Relaxed point defects in Zr4PtCu (I422)

Each is one defect in a periodic cell, named by the atoms that it adds and removes. Nearby atoms may have rearranged, and its site needn't be the most stable one. Unless it was free, the lattice is the bulk crystal's, which may come from another functional.

One Cu vacancy (Cu7Pt8Zr32), relaxed in PBEsol:
47
Lattice="0 0 10.3699 6.6354 -6.6354 -5.1849 6.6354 6.6354 5.1849" pbc="T T T"
Pt 3.322 -3.322 -2.592
Zr 7.68 -4.39 -1.302
Zr 5.593 -2.282 -1.292
Cu 9.95 -3.314 0
Pt 0 0 0.025
Pt 6.635 0 0
Zr 5.577 -4.372 1.291
Zr 7.687 -2.272 1.297
Zr 4.353 -1.042 1.292
Zr 11.025 -1.045 1.302
Zr 2.246 1.045 1.302
Zr 8.918 1.042 1.292
Pt 3.313 -3.313 2.592
Cu 6.635 0 2.592
Pt 3.313 3.313 2.592
Zr 7.694 -4.372 3.894
Zr 5.583 -2.272 3.888
Zr 2.246 -1.045 3.883
Zr 8.918 -1.042 3.893
Zr 4.353 1.042 3.893
Zr 11.025 1.045 3.883
Zr 7.687 2.272 3.888
Zr 5.577 4.372 3.894
Cu 3.321 -3.314 5.185
Pt 0 0 5.16
Pt 6.635 0 5.185
Cu 9.95 3.314 5.185
Zr 5.591 -4.39 6.487
Zr 7.678 -2.282 6.477
Zr 4.364 -1.052 6.482
Zr 11.007 -1.059 6.476
Zr 2.264 1.059 6.476
Zr 8.907 1.052 6.482
Zr 5.593 2.282 6.477
Zr 7.68 4.39 6.487
Cu 0 0 7.777
Cu 6.635 0 7.777
Pt 3.322 3.322 7.777
Zr 2.264 -1.059 9.079
Zr 8.907 -1.052 9.073
Zr 4.364 1.052 9.073
Zr 11.007 1.059 9.079
Zr 7.678 2.282 9.078
Zr 5.591 4.39 9.068
Cu 3.321 3.314 10.37
Zr 5.583 2.272 11.667
Zr 7.694 4.372 11.661
